Relaxed structures from a DFT study of these cases:
- a single Rh adatom on α-cristobalite SiO2(101) with 4.9 single silanols per nm²
- a 2-atom Rh cluster on α-cristobalite SiO2(101) with 4.9 single silanols per nm²
- a 3-atom Rh cluster on α-cristobalite SiO2(101) with 4.9 single silanols per nm²
- a 4-atom Rh cluster on α-cristobalite SiO2(101) with 4.9 single silanols per nm²
- a 5-atom Rh cluster on α-cristobalite SiO2(101) with 4.9 single silanols per nm²
- a 6-atom Rh cluster on α-cristobalite SiO2(101) with 4.9 single silanols per nm²

They can include metastable forms and reference structures, such as a clean host or a free molecule. Learned potentials proposed many of the starting structures, and made any amorphous part.

A slab (H16O64Rh2Si32, net moment 4 μB), relaxed in r2SCAN+rVV10 with the first 40 atoms held:
114
Lattice="12.8567 0 0 -2.0524 12.6918 0 0 0 26.8" pbc="T T F"
H 7.08 2.814 2
H 3.353 5.987 2
H -0.375 9.16 2
H 8.755 12.333 2
H 1.73 0.184 2.474
H 10.859 3.357 2.474
H 7.132 6.53 2.474
H 3.405 9.703 2.474
O 5.86 1.102 3.332
O 2.133 4.275 3.332
O 11.262 7.448 3.332
O 7.535 10.621 3.332
Si 6.589 2.542 3.355
Si 2.862 5.715 3.355
Si -0.866 8.888 3.355
Si 8.264 12.061 3.355
Si 2.254 0.294 3.843
O 9.267 0.518 3.774
Si 11.383 3.467 3.843
O 5.539 3.691 3.774
Si 7.656 6.64 3.843
O 1.812 6.864 3.774
Si 3.929 9.813 3.843
O 10.941 10.037 3.774
O 0 2.816 3.898
O 9.129 5.989 3.898
O 5.402 9.162 3.898
O 1.675 12.335 3.898
Si 5.232 0.017 4.345
O 2.383 1.84 4.29
Si 1.505 3.19 4.345
O 11.512 5.013 4.29
Si 10.634 6.363 4.345
O 7.785 8.186 4.29
Si 6.907 9.536 4.345
O 4.058 11.359 4.29
O 7.806 2.578 4.414
O 4.078 5.75 4.414
O 0.351 8.923 4.414
O 9.48 12.096 4.414
Si 5.37 4.889 4.848
Si 1.654 8.066 4.85
Si 9.104 1.719 4.857
O 10.408 2.675 4.865
O 6.681 5.838 4.868
O 2.954 9.023 4.866
Si 10.78 11.239 4.858
O -0.773 12.194 4.864
O 5.265 0.665 5.821
O 1.555 3.841 5.817
O 6.936 10.188 5.818
O 10.627 6.957 5.854
O 5.093 4.301 6.322
O 8.921 1.155 6.36
O 1.485 7.487 6.351
O 10.604 10.683 6.367
O 0.111 2.147 7.203
O 5.576 8.469 7.246
O 1.789 11.666 7.226
Si 4.611 0.398 7.266
Si 0.9 3.558 7.254
Si 10.02 6.745 7.337
Si 6.302 9.916 7.272
O 9.248 5.332 7.417
O 3.577 1.585 7.62
O -0.13 4.759 7.597
O 5.247 11.089 7.624
O 9.04 7.968 7.707
Si 5.668 4.459 7.826
Si 9.406 1.343 7.898
O 7.127 3.781 7.88
Si 2.021 7.697 7.867
Si -1.751 10.886 7.898
O 10.892 0.746 8.107
O 3.489 7.083 8.091
O -0.278 10.265 8.117
O 5.843 6.015 8.216
O 9.506 2.896 8.329
O 2.108 9.257 8.258
O -1.632 12.452 8.291
O 5.777 0.416 8.388
Si 12.432 1.132 8.357
O 2.049 3.588 8.388
Si 8.586 4.228 8.415
O 11.245 6.772 8.414
Si 5.047 7.41 8.363
O 7.479 9.981 8.375
Si 1.27 10.633 8.369
Si -0.28 5.914 8.706
O 8.378 0.513 8.833
Si 3.365 2.719 8.759
O 4.649 3.697 8.831
O 0.986 6.893 8.825
Si 8.785 9.132 8.813
Si 5.036 12.234 8.753
O 10.072 10.112 8.869
O -0.22 1.884 9.798
O 5.268 8.051 9.84
O 1.491 11.312 9.833
O 8.388 4.776 9.912
H 0.664 1.801 10.182
O 2.997 2.025 10.185
H -0.455 4.197 10.174
O -0.481 5.167 10.175
H 6.169 8.007 10.19
H 2.391 11.257 10.183
O 4.667 11.55 10.185
O 8.372 8.528 10.256
H 3.416 1.185 10.395
H 5.15 10.758 10.442
H 9.101 5.152 10.472
H 8.972 7.961 10.783
Rh 10.922 6.103 11.586
Rh 9.264 6.656 12.944

A slab (H16O64Rh2Si32, net moment 2 μB), relaxed in r2SCAN+rVV10 with the first 40 atoms held:
114
Lattice="12.8567 0 0 -2.0524 12.6918 0 0 0 26.8" pbc="T T F"
H 7.08 2.814 2
H 3.353 5.987 2
H -0.375 9.16 2
H 8.755 12.333 2
H 1.73 0.184 2.474
H 10.859 3.357 2.474
H 7.132 6.53 2.474
H 3.405 9.703 2.474
O 5.86 1.102 3.332
O 2.133 4.275 3.332
O 11.262 7.448 3.332
O 7.535 10.621 3.332
Si 6.589 2.542 3.355
Si 2.862 5.715 3.355
Si -0.866 8.888 3.355
Si 8.264 12.061 3.355
Si 2.254 0.294 3.843
O 9.267 0.518 3.774
Si 11.383 3.467 3.843
O 5.539 3.691 3.774
Si 7.656 6.64 3.843
O 1.812 6.864 3.774
Si 3.929 9.813 3.843
O 10.941 10.037 3.774
O 0 2.816 3.898
O 9.129 5.989 3.898
O 5.402 9.162 3.898
O 1.675 12.335 3.898
Si 5.232 0.017 4.345
O 2.383 1.84 4.29
Si 1.505 3.19 4.345
O 11.512 5.013 4.29
Si 10.634 6.363 4.345
O 7.785 8.186 4.29
Si 6.907 9.536 4.345
O 4.058 11.359 4.29
O 7.806 2.578 4.414
O 4.078 5.75 4.414
O 0.351 8.923 4.414
O 9.48 12.096 4.414
Si 1.643 8.065 4.846
Si 10.781 11.238 4.85
Si 9.108 1.722 4.853
O 10.409 2.677 4.862
Si 5.378 4.891 4.855
O 6.678 5.85 4.864
O 2.954 9.012 4.869
O -0.772 12.192 4.865
O 5.278 0.653 5.827
O 1.563 3.847 5.814
O 10.673 7.028 5.815
O 6.869 10.119 5.848
O 1.363 7.495 6.328
O 8.954 1.164 6.364
O 5.208 4.302 6.351
O 10.591 10.669 6.351
O 0.199 2.113 7.207
O 9.258 5.347 7.212
Si 4.673 0.377 7.291
Si 0.935 3.552 7.263
Si 10.059 6.75 7.274
O 1.918 11.613 7.286
Si 6.35 9.948 7.372
O 5.59 8.525 7.521
O 3.607 1.536 7.65
O -0.123 4.711 7.631
O 9.047 7.935 7.69
O 5.396 11.222 7.686
O 3.443 6.972 7.806
Si 1.965 7.611 7.822
Si -1.671 10.855 7.847
Si 9.507 1.398 7.871
Si 5.723 4.479 7.878
O -0.198 10.221 7.964
O 10.967 0.752 8.087
O 7.212 3.886 8.075
O 9.636 2.963 8.239
Si 8.744 4.305 8.345
O 5.818 6.037 8.289
O 2.133 9.153 8.29
O 7.665 10.054 8.31
O -1.556 12.41 8.258
O 5.852 0.459 8.396
Si 12.519 1.096 8.353
O 2.109 3.584 8.375
O 11.244 6.746 8.372
Si 4.892 7.356 8.405
Si 1.328 10.552 8.361
Si 3.406 2.699 8.762
O 4.707 3.655 8.831
Si -0.322 5.855 8.759
O 0.985 6.807 8.828
Si 8.902 9.134 8.762
Si 5.15 12.369 8.798
O 8.467 0.673 8.877
O 10.215 10.056 8.861
O -0.13 1.79 9.812
O 8.918 5.009 9.807
O 1.464 11.211 9.843
O 4.637 7.662 10.004
H 0.767 1.742 10.172
O 3.027 2.03 10.198
H 9.807 4.969 10.185
O -0.698 5.171 10.187
H 8.639 7.505 10.295
O 8.654 8.471 10.257
Rh 4.603 9.761 10.289
H 3.48 1.218 10.446
H -0.326 4.303 10.374
O 4.865 11.875 10.36
H 2.059 10.776 10.47
H 5.507 7.765 10.569
H 5.637 11.857 10.952
Rh 6.755 9.324 11.095

A slab (H16O64Rh2Si32, net moment 4 μB), relaxed in r2SCAN+rVV10 with the first 40 atoms held:
114
Lattice="12.8567 0 0 -2.0524 12.6918 0 0 0 26.8" pbc="T T F"
H 7.08 2.814 2
H 3.353 5.987 2
H -0.375 9.16 2
H 8.755 12.333 2
H 1.73 0.184 2.474
H 10.859 3.357 2.474
H 7.132 6.53 2.474
H 3.405 9.703 2.474
O 5.86 1.102 3.332
O 2.133 4.275 3.332
O 11.262 7.448 3.332
O 7.535 10.621 3.332
Si 6.589 2.542 3.355
Si 2.862 5.715 3.355
Si -0.866 8.888 3.355
Si 8.264 12.061 3.355
Si 2.254 0.294 3.843
O 9.267 0.518 3.774
Si 11.383 3.467 3.843
O 5.539 3.691 3.774
Si 7.656 6.64 3.843
O 1.812 6.864 3.774
Si 3.929 9.813 3.843
O 10.941 10.037 3.774
O 0 2.816 3.898
O 9.129 5.989 3.898
O 5.402 9.162 3.898
O 1.675 12.335 3.898
Si 5.232 0.017 4.345
O 2.383 1.84 4.29
Si 1.505 3.19 4.345
O 11.512 5.013 4.29
Si 10.634 6.363 4.345
O 7.785 8.186 4.29
Si 6.907 9.536 4.345
O 4.058 11.359 4.29
O 7.806 2.578 4.414
O 4.078 5.75 4.414
O 0.351 8.923 4.414
O 9.48 12.096 4.414
Si 9.108 1.72 4.85
O 10.408 2.679 4.862
Si 5.377 4.888 4.852
O 6.676 5.849 4.866
Si 1.65 8.071 4.856
O 2.959 9.015 4.866
Si 10.774 11.237 4.851
O -0.774 12.186 4.866
O 5.278 0.631 5.834
O 1.535 3.829 5.825
O 10.668 7.007 5.822
O 6.895 10.179 5.827
O 8.941 1.141 6.344
O 5.185 4.289 6.341
O 10.525 10.654 6.336
O 1.455 7.555 6.381
O 0.137 2.106 7.227
O 9.196 5.328 7.2
O 1.795 11.621 7.231
Si 4.624 0.355 7.281
Si 0.889 3.54 7.272
Si 9.992 6.737 7.256
O 5.512 8.508 7.291
Si 6.273 9.95 7.295
O 3.583 1.553 7.593
O -0.149 4.727 7.624
O 8.973 7.937 7.602
O 5.249 11.126 7.692
Si 9.435 1.361 7.872
Si 5.672 4.463 7.875
Si 1.907 7.701 7.927
Si 11.064 10.815 7.854
O -0.318 10.17 7.958
O 10.902 0.737 8.114
O 7.157 3.884 8.105
O 3.397 7.103 8.136
O 9.566 2.931 8.232
O 5.767 6.039 8.242
Si 8.7 4.285 8.346
Si 4.959 7.417 8.342
O -1.65 12.37 8.263
O 5.764 0.387 8.422
Si 12.455 1.076 8.368
O 2.06 3.564 8.388
O 11.151 6.729 8.384
O 2.022 9.247 8.44
O 7.469 9.959 8.379
Si 1.171 10.646 8.37
Si 3.363 2.668 8.748
O 8.373 0.616 8.817
O 4.638 3.668 8.828
Si -0.395 5.859 8.757
O 0.879 6.857 8.839
Si 8.756 9.06 8.75
O 10.056 10.018 8.841
Si 5.07 12.285 8.834
O -0.17 1.764 9.827
O 8.904 4.987 9.804
O 1.24 11.478 9.756
O 5.13 8.031 9.868
H 3.307 1.006 10.231
H 0.734 1.717 10.168
O 3.021 1.927 10.154
H 9.797 4.925 10.171
O -0.752 5.155 10.18
H 6.025 8.249 10.176
O 8.355 8.337 10.154
H 8.708 7.456 10.319
O 5.013 11.703 10.329
H -0.373 4.287 10.357
H 1.454 10.959 10.589
H 4.314 11.067 10.599
Rh 3.304 8.984 10.818
Rh 2.077 9.906 12.446

A slab (H16O64Rh2Si32, net moment 4 μB), relaxed in r2SCAN+rVV10 with the first 40 atoms held:
114
Lattice="12.8567 0 0 -2.0524 12.6918 0 0 0 26.8" pbc="T T F"
H 7.08 2.814 2
H 3.353 5.987 2
H -0.375 9.16 2
H 8.755 12.333 2
H 1.73 0.184 2.474
H 10.859 3.357 2.474
H 7.132 6.53 2.474
H 3.405 9.703 2.474
O 5.86 1.102 3.332
O 2.133 4.275 3.332
O 11.262 7.448 3.332
O 7.535 10.621 3.332
Si 6.589 2.542 3.355
Si 2.862 5.715 3.355
Si -0.866 8.888 3.355
Si 8.264 12.061 3.355
Si 2.254 0.294 3.843
O 9.267 0.518 3.774
Si 11.383 3.467 3.843
O 5.539 3.691 3.774
Si 7.656 6.64 3.843
O 1.812 6.864 3.774
Si 3.929 9.813 3.843
O 10.941 10.037 3.774
O 0 2.816 3.898
O 9.129 5.989 3.898
O 5.402 9.162 3.898
O 1.675 12.335 3.898
Si 5.232 0.017 4.345
O 2.383 1.84 4.29
Si 1.505 3.19 4.345
O 11.512 5.013 4.29
Si 10.634 6.363 4.345
O 7.785 8.186 4.29
Si 6.907 9.536 4.345
O 4.058 11.359 4.29
O 7.806 2.578 4.414
O 4.078 5.75 4.414
O 0.351 8.923 4.414
O 9.48 12.096 4.414
Si 1.653 8.067 4.848
Si 9.107 1.721 4.86
O 10.411 2.674 4.863
Si 5.373 4.891 4.852
O 6.679 5.843 4.865
O 2.952 9.024 4.863
Si 10.779 11.235 4.853
O -0.778 12.195 4.865
O 5.258 0.665 5.82
O 1.495 3.834 5.826
O 10.678 7.001 5.823
O 6.924 10.174 5.827
O 5.128 4.317 6.341
O 1.48 7.49 6.346
O 10.59 10.64 6.345
O 8.941 1.172 6.374
O 9.187 5.348 7.205
O 1.711 11.716 7.219
Si 4.572 0.427 7.254
O 0.072 2.188 7.294
Si 0.855 3.609 7.284
Si 9.982 6.754 7.254
O 5.479 8.517 7.258
Si 6.265 9.934 7.277
O 3.562 1.642 7.581
O 8.967 7.972 7.556
O 5.256 11.149 7.615
O -0.162 4.807 7.652
Si 9.373 1.402 7.924
Si 5.647 4.51 7.863
Si 1.958 7.737 7.873
Si 11.057 10.841 7.882
O 7.117 3.879 8.014
O -0.319 10.259 8.139
O 10.848 0.798 8.211
O 5.777 6.074 8.244
O 3.413 7.108 8.154
O 2.084 9.307 8.221
O -1.7 12.416 8.231
O 9.477 2.965 8.309
O 5.724 0.43 8.388
Si 12.41 1.108 8.384
O 2.035 3.639 8.384
Si 8.629 4.342 8.359
O 11.134 6.781 8.396
Si 4.968 7.462 8.388
O 7.431 9.947 8.4
Si 1.225 10.665 8.36
Si 3.337 2.753 8.739
Si 8.741 9.055 8.74
O 8.315 0.594 8.843
O 4.622 3.725 8.846
Si -0.371 5.974 8.75
O 0.873 6.998 8.818
O 10.014 10.055 8.836
Si 5.003 12.277 8.752
O 8.751 5.167 9.747
O 1.455 11.343 9.824
O -0.126 1.712 9.886
O 5.208 8.117 9.858
H 0.815 1.771 10.132
O 2.93 2.011 10.135
O 8.415 8.274 10.127
O -0.523 5.218 10.196
H 8.659 7.336 10.169
H 6.115 8.077 10.19
H 2.362 11.303 10.161
O 4.635 11.572 10.172
H 3.347 1.166 10.335
H 5.089 10.758 10.408
H 9.142 4.717 10.562
Rh 11.38 3.17 11.042
H -0.777 5.73 10.972
Rh 9.693 3.645 12.428

A slab (H16O64Rh2Si32, net moment 2 μB), relaxed in r2SCAN+rVV10 with the first 40 atoms held:
114
Lattice="12.8567 0 0 -2.0524 12.6918 0 0 0 26.8" pbc="T T F"
H 7.08 2.814 2
H 3.353 5.987 2
H -0.375 9.16 2
H 8.755 12.333 2
H 1.73 0.184 2.474
H 10.859 3.357 2.474
H 7.132 6.53 2.474
H 3.405 9.703 2.474
O 5.86 1.102 3.332
O 2.133 4.275 3.332
O 11.262 7.448 3.332
O 7.535 10.621 3.332
Si 6.589 2.542 3.355
Si 2.862 5.715 3.355
Si -0.866 8.888 3.355
Si 8.264 12.061 3.355
Si 2.254 0.294 3.843
O 9.267 0.518 3.774
Si 11.383 3.467 3.843
O 5.539 3.691 3.774
Si 7.656 6.64 3.843
O 1.812 6.864 3.774
Si 3.929 9.813 3.843
O 10.941 10.037 3.774
O 0 2.816 3.898
O 9.129 5.989 3.898
O 5.402 9.162 3.898
O 1.675 12.335 3.898
Si 5.232 0.017 4.345
O 2.383 1.84 4.29
Si 1.505 3.19 4.345
O 11.512 5.013 4.29
Si 10.634 6.363 4.345
O 7.785 8.186 4.29
Si 6.907 9.536 4.345
O 4.058 11.359 4.29
O 7.806 2.578 4.414
O 4.078 5.75 4.414
O 0.351 8.923 4.414
O 9.48 12.096 4.414
Si 10.783 11.244 4.839
Si 9.101 1.715 4.851
O 10.406 2.669 4.861
Si 5.381 4.887 4.851
O 6.673 5.857 4.863
Si 1.649 8.066 4.855
O 2.956 9.017 4.865
O -0.772 12.196 4.862
O 5.266 0.669 5.818
O 1.538 3.833 5.828
O 10.632 6.998 5.833
O 6.944 10.15 5.838
O 8.887 1.085 6.32
O 5.23 4.259 6.33
O 10.608 10.676 6.339
O 1.44 7.528 6.365
Si 4.622 0.449 7.272
O 0.022 2.261 7.266
Si 0.868 3.636 7.282
O 9.183 5.404 7.344
Si 9.999 6.791 7.303
Si 6.279 9.994 7.291
O 1.785 11.723 7.272
O 5.417 8.626 7.354
O 3.591 1.649 7.598
O -0.092 4.888 7.612
O 9.06 8.081 7.641
O 5.307 11.241 7.578
Si 9.423 1.34 7.83
Si -1.718 10.975 7.835
Si 5.738 4.519 7.85
Si 1.936 7.723 7.894
O 10.882 0.66 8.007
O 9.576 2.91 8.095
O 7.186 3.901 8.144
O 5.808 6.115 8.091
O 3.4 7.069 8.08
O -0.28 10.295 8.091
O -1.566 12.543 8.163
Si 12.382 1.151 8.337
Si 4.944 7.436 8.329
O 2.094 9.285 8.296
O 5.784 0.483 8.393
O 2.024 3.567 8.42
O 11.173 6.82 8.417
O 7.437 9.97 8.427
Si 1.265 10.664 8.384
Si 8.749 4.263 8.454
Si 3.403 2.782 8.738
Si 8.841 9.244 8.732
O 4.637 3.817 8.813
Si -0.356 5.964 8.801
O 10.052 10.296 8.825
Si 5.064 12.33 8.758
O 8.395 0.614 8.853
O 0.907 6.975 8.884
O 12.425 1.717 9.85
O 5.219 7.877 9.902
O 1.547 11.274 9.871
O 9.147 4.656 9.954
H 5.176 8.812 10.14
H 1.227 12.165 10.059
O 3.254 1.992 10.161
H 0.331 2.214 10.155
O -0.563 5.251 10.233
O 4.824 11.542 10.163
Rh 8.664 6.512 10.348
O 8.768 8.617 10.268
H 11.417 4.864 10.384
H 3.898 11.477 10.423
H 3.702 2.372 10.92
H 9.188 9.097 10.988
Rh 6.567 6.544 11.157
H 7.136 5.548 12.202

A slab (H16O64Rh2Si32, net moment 2 μB), relaxed in PBEsol with the first 40 atoms held:
114
Lattice="12.8567 0 0 -2.0524 12.6918 0 0 0 26.8" pbc="T T F"
H 7.08 2.814 2
H 3.353 5.987 2
H -0.375 9.16 2
H 8.755 12.333 2
H 1.73 0.184 2.474
H 10.859 3.357 2.474
H 7.132 6.53 2.474
H 3.405 9.703 2.474
O 5.86 1.102 3.332
O 2.133 4.275 3.332
O 11.262 7.448 3.332
O 7.535 10.621 3.332
Si 6.589 2.542 3.355
Si 2.862 5.715 3.355
Si -0.866 8.888 3.355
Si 8.264 12.061 3.355
Si 2.254 0.294 3.843
O 9.267 0.518 3.774
Si 11.383 3.467 3.843
O 5.539 3.691 3.774
Si 7.656 6.64 3.843
O 1.812 6.864 3.774
Si 3.929 9.813 3.843
O 10.941 10.037 3.774
O 0 2.816 3.898
O 9.129 5.989 3.898
O 5.402 9.162 3.898
O 1.675 12.335 3.898
Si 5.232 0.017 4.345
O 2.383 1.84 4.29
Si 1.505 3.19 4.345
O 11.512 5.013 4.29
Si 10.634 6.363 4.345
O 7.785 8.186 4.29
Si 6.907 9.536 4.345
O 4.058 11.359 4.29
O 7.806 2.578 4.414
O 4.078 5.75 4.414
O 0.351 8.923 4.414
O 9.48 12.096 4.414
Si 9.112 1.722 4.866
O 10.416 2.679 4.879
Si 5.379 4.891 4.878
O 6.687 5.849 4.878
Si 1.64 8.059 4.861
O 2.957 9.012 4.885
Si 10.784 11.241 4.851
O -0.764 12.193 4.883
O 1.567 3.853 5.817
O 10.689 7.016 5.826
O 5.272 0.624 5.851
O 6.906 10.074 5.891
O 1.299 7.498 6.341
O 8.968 1.164 6.386
O 5.218 4.333 6.396
O 10.57 10.681 6.358
O 0.189 2.1 7.195
O 9.236 5.333 7.225
Si 4.672 0.357 7.329
Si 0.921 3.548 7.262
Si 10.061 6.724 7.279
Si 6.292 9.878 7.388
O 1.901 11.594 7.35
O 5.49 8.485 7.481
O -0.161 4.697 7.618
O 3.601 1.523 7.678
O 3.394 6.891 7.738
O 9.047 7.937 7.659
O 5.405 11.209 7.696
Si 1.934 7.564 7.835
Si 9.501 1.404 7.908
Si -1.687 10.876 7.853
Si 5.689 4.525 7.952
O -0.239 10.176 7.984
O 10.97 0.765 8.16
O 7.186 3.933 8.179
O 9.613 2.97 8.293
O 2.095 9.111 8.336
O -1.54 12.423 8.293
Si 12.531 1.118 8.391
O 2.089 3.592 8.386
Si 8.732 4.327 8.412
O 5.745 6.066 8.425
O 11.223 6.743 8.408
Si 1.292 10.514 8.394
O 5.845 0.432 8.45
Si 4.772 7.381 8.488
O 7.541 9.904 8.483
Si 3.38 2.695 8.787
Si -0.352 5.816 8.782
Si 8.927 9.082 8.779
Si 5.153 12.337 8.843
O 8.466 0.657 8.91
O 4.685 3.643 8.885
O 0.957 6.769 8.871
O 10.155 10.113 8.866
O -0.064 1.841 9.837
O 8.979 5.051 9.859
O 1.443 11.196 9.877
O 4.399 7.826 9.981
H 0.876 1.829 10.132
O 2.934 2.025 10.218
H 9.91 5.021 10.172
O -0.761 5.09 10.19
H -0.442 4.174 10.309
O 8.792 8.464 10.312
Rh 4.651 9.725 10.317
H 8.596 7.508 10.391
O 4.907 11.847 10.423
H 3.407 1.22 10.491
H 1.329 10.617 10.648
Rh 6.852 9.569 10.722
H 5.771 11.651 10.908
H 6.519 9.333 12.216

A slab (H16O64Rh2Si32, net moment 2 μB), relaxed in rev-vdW-DF2 with the first 40 atoms held:
114
Lattice="12.8567 0 0 -2.0524 12.6918 0 0 0 26.8" pbc="T T F"
H 7.08 2.814 2
H 3.353 5.987 2
H -0.375 9.16 2
H 8.755 12.333 2
H 1.73 0.184 2.474
H 10.859 3.357 2.474
H 7.132 6.53 2.474
H 3.405 9.703 2.474
O 5.86 1.102 3.332
O 2.133 4.275 3.332
O 11.262 7.448 3.332
O 7.535 10.621 3.332
Si 6.589 2.542 3.355
Si 2.862 5.715 3.355
Si -0.866 8.888 3.355
Si 8.264 12.061 3.355
Si 2.254 0.294 3.843
O 9.267 0.518 3.774
Si 11.383 3.467 3.843
O 5.539 3.691 3.774
Si 7.656 6.64 3.843
O 1.812 6.864 3.774
Si 3.929 9.813 3.843
O 10.941 10.037 3.774
O 0 2.816 3.898
O 9.129 5.989 3.898
O 5.402 9.162 3.898
O 1.675 12.335 3.898
Si 5.232 0.017 4.345
O 2.383 1.84 4.29
Si 1.505 3.19 4.345
O 11.512 5.013 4.29
Si 10.634 6.363 4.345
O 7.785 8.186 4.29
Si 6.907 9.536 4.345
O 4.058 11.359 4.29
O 7.806 2.578 4.414
O 4.078 5.75 4.414
O 0.351 8.923 4.414
O 9.48 12.096 4.414
Si 9.11 1.718 4.871
O 10.417 2.678 4.889
Si 5.379 4.887 4.875
O 6.686 5.85 4.89
Si 1.644 8.06 4.867
O 2.961 9.015 4.896
Si 10.78 11.235 4.867
O -0.764 12.191 4.892
O 5.277 0.653 5.842
O 1.56 3.853 5.825
O 10.677 7.034 5.824
O 6.873 10.128 5.86
O 8.946 1.153 6.391
O 5.199 4.287 6.378
O 1.362 7.48 6.358
O 10.561 10.659 6.372
O 0.196 2.102 7.233
O 9.249 5.334 7.225
Si 4.658 0.381 7.312
Si 0.922 3.558 7.281
Si 10.044 6.753 7.285
O 1.89 11.612 7.312
Si 6.337 9.945 7.387
O 5.571 8.515 7.526
O -0.156 4.716 7.64
O 3.583 1.549 7.662
O 9.01 7.939 7.684
O 5.364 11.219 7.707
Si 9.511 1.383 7.906
Si 5.727 4.469 7.914
O 3.445 6.931 7.869
Si 1.966 7.593 7.865
Si -1.682 10.831 7.873
O -0.213 10.158 7.959
O 10.971 0.71 8.122
O 7.216 3.846 8.111
O 9.667 2.955 8.284
O 5.852 6.034 8.325
O 2.148 9.145 8.334
O -1.526 12.392 8.295
O 5.828 0.468 8.443
Si 12.528 1.078 8.396
O 2.095 3.614 8.409
Si 8.751 4.296 8.384
O 11.222 6.77 8.406
O 7.639 10.059 8.361
Si 1.307 10.534 8.387
Si 4.902 7.351 8.462
Si 3.387 2.706 8.798
Si -0.35 5.852 8.794
Si 8.88 9.116 8.799
Si 5.133 12.364 8.84
O 8.463 0.668 8.928
O 4.704 3.655 8.888
O 0.971 6.8 8.884
O 10.202 10.044 8.911
O -0.125 1.778 9.866
O 8.923 5.019 9.85
O 1.405 11.212 9.877
O 4.7 7.667 10.072
H 0.787 1.737 10.22
O 2.982 2.021 10.234
H 9.827 4.978 10.225
O -0.754 5.149 10.22
H 8.632 7.428 10.302
O 8.655 8.406 10.29
H -0.388 4.264 10.398
Rh 4.619 9.752 10.368
O 4.861 11.871 10.421
H 3.44 1.199 10.482
H 5.657 7.836 10.621
H 1.868 10.7 10.567
H 5.634 11.935 11.021
Rh 6.783 9.28 11.155

A slab (H16O64Rh2Si32, net moment 4 μB), relaxed in PBEsol with the first 40 atoms held:
114
Lattice="12.8567 0 0 -2.0524 12.6918 0 0 0 26.8" pbc="T T F"
H 7.08 2.814 2
H 3.353 5.987 2
H -0.375 9.16 2
H 8.755 12.333 2
H 1.73 0.184 2.474
H 10.859 3.357 2.474
H 7.132 6.53 2.474
H 3.405 9.703 2.474
O 5.86 1.102 3.332
O 2.133 4.275 3.332
O 11.262 7.448 3.332
O 7.535 10.621 3.332
Si 6.589 2.542 3.355
Si 2.862 5.715 3.355
Si -0.866 8.888 3.355
Si 8.264 12.061 3.355
Si 2.254 0.294 3.843
O 9.267 0.518 3.774
Si 11.383 3.467 3.843
O 5.539 3.691 3.774
Si 7.656 6.64 3.843
O 1.812 6.864 3.774
Si 3.929 9.813 3.843
O 10.941 10.037 3.774
O 0 2.816 3.898
O 9.129 5.989 3.898
O 5.402 9.162 3.898
O 1.675 12.335 3.898
Si 5.232 0.017 4.345
O 2.383 1.84 4.29
Si 1.505 3.19 4.345
O 11.512 5.013 4.29
Si 10.634 6.363 4.345
O 7.785 8.186 4.29
Si 6.907 9.536 4.345
O 4.058 11.359 4.29
O 7.806 2.578 4.414
O 4.078 5.75 4.414
O 0.351 8.923 4.414
O 9.48 12.096 4.414
Si 9.112 1.721 4.863
O 10.414 2.682 4.878
Si 5.38 4.886 4.867
O 6.682 5.851 4.882
Si 1.652 8.07 4.872
O 2.966 9.015 4.882
Si 10.777 11.235 4.866
O -0.767 12.186 4.882
O 5.283 0.614 5.848
O 1.542 3.83 5.831
O 10.674 7.008 5.828
O 6.886 10.171 5.841
O 8.952 1.162 6.373
O 5.19 4.296 6.37
O 1.449 7.58 6.416
O 10.523 10.671 6.367
O 0.14 2.094 7.239
O 9.169 5.334 7.204
Si 4.624 0.348 7.303
Si 0.889 3.536 7.281
Si 9.981 6.74 7.261
O 5.489 8.512 7.333
Si 6.261 9.955 7.318
O 1.786 11.611 7.278
O 3.572 1.554 7.583
O -0.161 4.726 7.619
O 8.959 7.95 7.592
O 5.242 11.146 7.713
Si 9.43 1.394 7.914
Si 5.654 4.465 7.922
Si 11.042 10.824 7.902
Si 1.881 7.712 7.979
O -0.335 10.175 8.022
O 10.896 0.768 8.191
O 7.146 3.9 8.184
O 3.372 7.108 8.201
O 9.568 2.966 8.293
O 5.74 6.043 8.306
O -1.667 12.377 8.342
Si 12.458 1.103 8.425
O 2.057 3.579 8.408
Si 8.693 4.322 8.396
O 11.134 6.734 8.405
Si 4.937 7.431 8.403
O 7.458 9.975 8.409
Si 1.153 10.666 8.446
O 5.754 0.402 8.46
O 2 9.253 8.533
Si 3.345 2.648 8.765
Si -0.419 5.84 8.774
Si 8.734 9.047 8.772
O 8.361 0.65 8.858
O 4.627 3.647 8.877
O 0.853 6.849 8.889
O 10.038 10.01 8.892
Si 5.068 12.299 8.873
O 8.935 5.067 9.838
O 1.213 11.52 9.831
O -0.123 1.833 9.866
O 5.129 8.047 9.936
O 2.954 1.865 10.146
H 3.197 0.91 10.172
H 0.817 1.798 10.158
H 9.861 5.014 10.162
O -0.806 5.096 10.18
H 8.607 7.353 10.246
H 6.049 8.26 10.217
O 8.304 8.279 10.155
H -0.491 4.176 10.283
O 5.024 11.723 10.377
H 4.321 11.054 10.632
H 1.513 11.005 10.669
Rh 3.353 9.089 10.791
Rh 2.222 10.022 12.458
